Relaxed structures: R-3m Bi(0001) on P-3m1 Mg3Sb2(0001)

1 cell of Bi(0001) on 1 of Mg3Sb2(0001), with [2-1-10] along [11-20]; the film is strained by +0.8% and +0.8% in the plane and −0.9% along its normal. The learned potential PET-MAD placed the film on the substrate, for up to three pairs of terminations. DFT then relaxed up to 6 Å on each side of the interface, with the rest of the substrate held and the rest of the film rigid, and the same atoms of each slab alone.

The interface (Bi6Mg12Sb8), relaxed in r2SCAN+rVV10:
26
Lattice="4.5591 0 0 -2.2795 3.9483 0 0 0 53.76" pbc="T T F"
Mg 2.278 1.322 7.309
Sb -0.002 2.638 8.021
Mg 0.008 0.003 9.757
Sb 2.28 1.315 11.346
Mg 0 2.632 12.351
Mg 2.28 1.316 14.269
Sb 0 2.632 15.274
Mg 0 0 16.912
Sb 2.28 1.316 18.549
Mg 0 2.632 19.555
Mg 2.28 1.316 21.472
Sb 0 2.632 22.477
Mg 0 0 24.115
Sb 2.28 1.316 25.752
Mg 0 2.632 26.758
Mg 2.28 1.316 28.675
Sb -0.003 2.634 29.669
Mg -2.269 3.938 31.336
Sb 2.308 1.292 32.998
Mg 0.025 2.611 33.809
Bi 0.021 2.604 36.804
Bi 2.288 3.927 38.367
Bi 2.283 1.296 40.77
Bi -0.014 2.623 42.36
Bi 2.256 3.94 44.894
Bi 2.26 1.308 46.476

The strained slab of R-3m Bi(0001) alone (Bi6), relaxed in r2SCAN+rVV10:
6
Lattice="4.5591 0 0 -2.2795 3.9483 0 0 0 23.04" pbc="T T F"
Bi 0.033 2.595 6.624
Bi -2.254 3.915 8.235
Bi 2.292 1.286 10.697
Bi 0.005 2.607 12.288
Bi 2.276 3.924 14.822
Bi 2.279 1.291 16.404
